Relaxed surfaces of Ga8As7N (F-43m)

Miller indices refer to the conventional cell with roughly a = 11.2 Å. A slab's termination, or an adsorbate's site, needn't be the most stable one. Unless it was free, the lattice is the bulk crystal's, which may come from another functional.

A (110) slab with As3Ga4N beyond the crystal's formula (24 As, 28 Ga and 4 N atoms), relaxed in r2SCAN:
56
Lattice="7.8184 0 0 0 11.0568 0 0 0 25.6676" pbc="T T F"
As 0 10.906 6.524
As 3.909 5.4 6.655
As 3.909 10.85 6.798
Ga 1.934 1.057 7.241
Ga 5.884 1.057 7.241
Ga 1.751 6.468 7.481
Ga 6.068 6.468 7.481
N 0 5.696 7.588
Ga 3.909 4.214 8.783
Ga 0 9.797 8.765
As 1.966 2.787 8.896
As 5.853 2.787 8.896
Ga 0 4.262 8.908
As 1.986 8.44 8.923
As 5.833 8.44 8.923
Ga 3.909 10.005 9.14
As 0 0.064 10.819
As 3.909 5.578 10.83
N 3.909 0.101 10.876
Ga 2.183 1.295 10.891
Ga 5.636 1.295 10.891
Ga 1.93 6.995 10.877
Ga 5.889 6.995 10.877
As 0 5.564 10.998
Ga 3.909 9.93 12.538
As 1.935 2.846 12.832
As 5.884 2.846 12.832
As 1.975 8.375 12.836
As 5.844 8.375 12.836
Ga 0 9.743 12.809
Ga 3.909 4.214 12.859
Ga 0 4.401 13.129
As 3.909 0.036 14.67
As 0 0.05 14.838
Ga 1.98 1.467 14.79
Ga 5.839 1.467 14.79
N 0 5.63 14.791
As 3.909 5.593 14.848
Ga 1.726 6.823 14.777
Ga 6.092 6.823 14.777
Ga 0 4.477 16.527
As 1.924 2.912 16.744
As 5.895 2.912 16.744
As 1.943 8.316 16.772
As 5.875 8.316 16.772
Ga 3.909 9.79 16.76
Ga 3.909 4.268 16.902
Ga 0 9.743 16.885
N 3.909 0.168 18.079
Ga 2.158 0.939 18.186
Ga 5.66 0.939 18.186
Ga 1.975 6.585 18.426
Ga 5.844 6.585 18.426
As 0 5.322 18.87
As 0 10.928 19.012
As 3.909 5.378 19.143

A (110) slab with As4Ga4 beyond the crystal's formula (25 As, 28 Ga and 3 N atoms), relaxed in r2SCAN:
56
Lattice="7.8184 0 0 0 11.0568 0 0 0 26.116" pbc="T T F"
As 2.086 8.518 6.934
As 5.732 8.518 6.934
As 2.015 2.397 6.971
As 5.803 2.397 6.971
Ga 3.909 3.731 7.544
Ga 0 9.473 7.58
Ga 0 3.537 7.735
Ga 3.909 9.791 7.943
Ga 1.952 7.05 8.917
Ga 5.866 7.05 8.917
As 3.909 5.607 9.033
As 0 5.585 9.125
As 0 0.13 9.212
Ga 2.222 1.286 9.18
Ga 5.596 1.286 9.18
N 3.909 0.087 9.378
As 1.951 8.294 11.046
As 5.867 8.294 11.046
Ga 3.909 9.85 11.011
As 1.939 2.882 11.091
As 5.879 2.882 11.091
Ga 3.909 4.26 11.106
Ga 0 9.702 11.1
Ga 0 4.45 11.353
As 0 0.06 13.058
As 3.909 0.098 13.058
Ga 1.95 1.501 13.058
Ga 5.868 1.501 13.058
N 0 5.625 13.058
As 3.909 5.652 13.058
Ga 1.721 6.842 13.058
Ga 6.097 6.842 13.058
Ga 0 4.45 14.763
As 1.939 2.882 15.025
As 5.879 2.882 15.025
Ga 3.909 4.26 15.01
Ga 0 9.702 15.016
As 1.951 8.294 15.07
As 5.867 8.294 15.07
Ga 3.909 9.85 15.105
N 3.909 0.087 16.738
As 0 0.13 16.904
Ga 2.222 1.286 16.936
Ga 5.596 1.286 16.936
As 0 5.585 16.991
As 3.909 5.607 17.083
Ga 1.952 7.05 17.199
Ga 5.866 7.05 17.199
Ga 3.909 9.791 18.173
Ga 0 3.537 18.38
Ga 0 9.473 18.536
Ga 3.909 3.731 18.572
As 2.015 2.397 19.145
As 5.803 2.397 19.145
As 2.086 8.518 19.182
As 5.732 8.518 19.182

A (110) slab (21 As, 24 Ga and 3 N atoms), relaxed in r2SCAN:
48
Lattice="7.8184 0 0 0 11.0568 0 0 0 25.6831" pbc="T T F"
As 1.787 2.917 6.766
As 6.032 2.917 6.766
Ga 3.909 3.739 7.355
Ga 0 4.155 7.811
As 0 10.884 8.534
Ga 1.924 1.307 8.714
Ga 5.895 1.307 8.714
As 3.909 5.637 8.829
As 3.909 10.938 8.754
N 0 5.542 9.263
Ga 1.69 6.564 9.47
Ga 6.128 6.564 9.47
Ga 0 9.925 10.732
As 1.985 2.699 10.794
As 5.833 2.699 10.794
Ga 0 4.11 10.934
Ga 3.909 4.151 10.862
As 1.95 8.479 10.903
As 5.868 8.479 10.903
Ga 3.909 10.117 11.037
As 0 0.095 12.842
N 3.909 0.101 12.842
Ga 2.206 1.305 12.842
Ga 5.612 1.305 12.842
As 0 5.594 12.842
As 3.909 5.583 12.842
Ga 1.95 7.027 12.842
Ga 5.869 7.027 12.842
Ga 3.909 10.117 14.646
Ga 0 4.11 14.749
Ga 3.909 4.151 14.821
As 1.95 8.479 14.78
As 5.868 8.479 14.78
As 1.985 2.699 14.889
As 5.833 2.699 14.889
Ga 0 9.925 14.951
Ga 1.69 6.564 16.213
Ga 6.128 6.564 16.213
N 0 5.542 16.421
As 3.909 5.637 16.854
As 3.909 10.938 16.929
Ga 1.924 1.307 16.969
Ga 5.895 1.307 16.969
As 0 10.884 17.149
Ga 0 4.155 17.872
Ga 3.909 3.739 18.328
As 1.787 2.917 18.917
As 6.032 2.917 18.917

A (110) slab with O added as an adsorbate (14 As, 16 Ga, 2 N and 1 O atoms), relaxed in RPBE with the first 16 atoms held:
33
Lattice="8.0067 0 0 0 11.3232 0 0 0 20.1773" pbc="T T F"
As 2.051 2.467 5.724
As 5.956 2.467 5.724
As 2.123 8.451 5.789
As 5.884 8.451 5.789
Ga 4.003 3.788 6.358
Ga 0 9.479 6.373
Ga 0 3.661 6.462
Ga 4.003 9.832 6.643
As 0 0.01 7.954
N 4.003 0 7.954
Ga 2.234 1.251 7.954
Ga 5.773 1.251 7.954
As 0 5.652 7.954
As 4.003 5.662 7.954
Ga 1.984 7.089 7.954
Ga 6.022 7.089 7.954
Ga 4.016 10.17 9.789
As 1.996 8.558 9.946
As 2.051 2.824 10.007
As 6.018 2.79 10.001
As 5.956 8.512 10.005
Ga 0.02 4.317 10.085
Ga 4.061 4.306 10.127
Ga 7.963 9.972 10.07
N 7.957 5.704 11.486
Ga 6.209 6.505 11.526
Ga 1.525 6.749 11.546
Ga 1.991 1.023 11.66
Ga 6.036 1.001 11.667
As 4.006 11.047 12.156
As 0.015 11.085 12.373
As 4.264 5.227 12.485
O 2.899 6.406 12.73

A (110) slab with CO added as an adsorbate (14 As, 1 C, 16 Ga, 2 N and 1 O atoms), relaxed in RPBE with the first 16 atoms held:
34
Lattice="8.0067 0 0 0 11.3232 0 0 0 20.1773" pbc="T T F"
As 2.051 2.467 5.724
As 5.956 2.467 5.724
As 2.123 8.451 5.789
As 5.884 8.451 5.789
Ga 4.003 3.788 6.358
Ga 0 9.479 6.373
Ga 0 3.661 6.462
Ga 4.003 9.832 6.643
As 0 0.01 7.954
N 4.003 0 7.954
Ga 2.234 1.251 7.954
Ga 5.773 1.251 7.954
As 0 5.652 7.954
As 4.003 5.662 7.954
Ga 1.984 7.089 7.954
Ga 6.022 7.089 7.954
Ga 3.979 10.195 9.749
As 2.078 2.774 9.988
As 5.979 2.808 10.014
Ga 0.044 4.218 9.993
As 2.061 8.533 9.959
As 5.917 8.576 9.956
Ga 4.018 4.337 10.145
Ga 0.006 9.945 10.107
N 0.429 5.563 11.349
Ga 1.988 1 11.674
Ga 6.035 1.008 11.671
Ga 2.082 6.752 11.725
Ga 5.771 6.859 11.737
C 7.728 6.415 12.065
As 4.012 11.037 12.141
As 0.005 11.091 12.394
As 3.984 5.418 12.458
O 0.401 7.276 12.788

A (110) slab (14 As, 16 Ga and 2 N atoms), relaxed in RPBE with the first 16 atoms held:
32
Lattice="8.0067 0 0 0 11.3232 0 0 0 20.1773" pbc="T T F"
As 2.051 2.467 5.724
As 5.956 2.467 5.724
As 2.123 8.451 5.789
As 5.884 8.451 5.789
Ga 4.003 3.788 6.358
Ga 0 9.479 6.373
Ga 0 3.661 6.462
Ga 4.003 9.832 6.643
As 0 0.01 7.954
N 4.003 0 7.954
Ga 2.234 1.251 7.954
Ga 5.773 1.251 7.954
As 0 5.652 7.954
As 4.003 5.662 7.954
Ga 1.984 7.089 7.954
Ga 6.022 7.089 7.954
Ga 4.003 10.158 9.784
As 2.012 2.803 10.006
As 5.995 2.804 10.005
As 2.022 8.541 9.982
As 5.986 8.541 9.983
Ga 0.001 4.334 10.107
Ga 4.004 4.276 10.1
Ga 0.001 9.972 10.074
N 0.001 5.745 11.495
Ga 1.781 6.562 11.507
Ga 6.227 6.562 11.507
Ga 1.982 1.015 11.673
Ga 6.024 1.016 11.673
As 4.004 11.046 12.152
As 4.004 5.443 12.301
As 0 11.089 12.378

A (110) slab with C added as an adsorbate (14 As, 1 C, 16 Ga and 2 N atoms), relaxed in RPBE with the first 16 atoms held:
33
Lattice="8.0067 0 0 0 11.3232 0 0 0 20.1773" pbc="T T F"
As 2.051 2.467 5.724
As 5.956 2.467 5.724
As 2.123 8.451 5.789
As 5.884 8.451 5.789
Ga 4.003 3.788 6.358
Ga 0 9.479 6.373
Ga 0 3.661 6.462
Ga 4.003 9.832 6.643
As 0 0.01 7.954
N 4.003 0 7.954
Ga 2.234 1.251 7.954
Ga 5.773 1.251 7.954
As 0 5.652 7.954
As 4.003 5.662 7.954
Ga 1.984 7.089 7.954
Ga 6.022 7.089 7.954
Ga 4.033 10.125 9.797
As 2.059 2.791 10.001
As 5.94 2.838 10.044
Ga 0.006 4.232 10.04
As 2.022 8.516 9.994
As 6.005 8.472 10.02
Ga 3.977 4.396 10.148
Ga 7.993 9.945 10.06
Ga 1.77 6.436 11.366
N 0.099 5.581 11.475
Ga 1.987 0.995 11.66
Ga 6.021 1.019 11.682
C 3.561 5.66 11.679
Ga 6.558 6.609 11.737
As 4.009 11.033 12.161
As 8.006 11.08 12.36
As 4.45 6.519 13.019

A (110) slab with C added as an adsorbate (14 As, 1 C, 16 Ga and 2 N atoms), relaxed in RPBE with the first 16 atoms held:
33
Lattice="8.0067 0 0 0 11.3232 0 0 0 20.1773" pbc="T T F"
As 2.051 2.467 5.724
As 5.956 2.467 5.724
As 2.123 8.451 5.789
As 5.884 8.451 5.789
Ga 4.003 3.788 6.358
Ga 0 9.479 6.373
Ga 0 3.661 6.462
Ga 4.003 9.832 6.643
As 0 0.01 7.954
N 4.003 0 7.954
Ga 2.234 1.251 7.954
Ga 5.773 1.251 7.954
As 0 5.652 7.954
As 4.003 5.662 7.954
Ga 1.984 7.089 7.954
Ga 6.022 7.089 7.954
Ga 4.061 10.229 9.763
As 5.765 2.742 10
As 1.899 2.853 10.017
Ga 7.739 4.207 10.021
As 2.202 8.502 9.974
As 6.037 8.588 9.952
Ga 0.125 9.956 10.104
Ga 3.859 4.396 10.162
Ga 5.795 6.616 11.424
N 7.328 5.451 11.55
C 2.399 7.455 11.649
Ga 1.972 1.046 11.662
Ga 6.005 0.966 11.667
Ga 0.791 6.504 11.681
As 3.608 5.985 12.193
As 3.971 11.038 12.167
As 0.01 11.09 12.387

A (110) slab with C added as an adsorbate (14 As, 1 C, 16 Ga and 2 N atoms), relaxed in RPBE with the first 16 atoms held:
33
Lattice="8.0067 0 0 0 11.3232 0 0 0 20.1773" pbc="T T F"
As 2.051 2.467 5.724
As 5.956 2.467 5.724
As 2.123 8.451 5.789
As 5.884 8.451 5.789
Ga 4.003 3.788 6.358
Ga 0 9.479 6.373
Ga 0 3.661 6.462
Ga 4.003 9.832 6.643
As 0 0.01 7.954
N 4.003 0 7.954
Ga 2.234 1.251 7.954
Ga 5.773 1.251 7.954
As 0 5.652 7.954
As 4.003 5.662 7.954
Ga 1.984 7.089 7.954
Ga 6.022 7.089 7.954
Ga 4.081 10.2 9.724
As 2.12 8.633 9.9
As 5.846 2.754 9.967
As 1.849 2.919 10.04
As 6.037 8.433 10.028
Ga 3.902 4.317 10.138
Ga 7.724 4.409 10.115
Ga 7.99 9.962 10.106
Ga 6.43 6.333 11.478
Ga 1.917 1.064 11.624
Ga 5.976 0.986 11.656
Ga 2.825 7.278 11.819
As 3.932 11.038 12.103
As 4.28 5.44 12.409
As 7.977 11.109 12.387
C 7.972 6.946 12.747
N 1.093 7.223 12.959
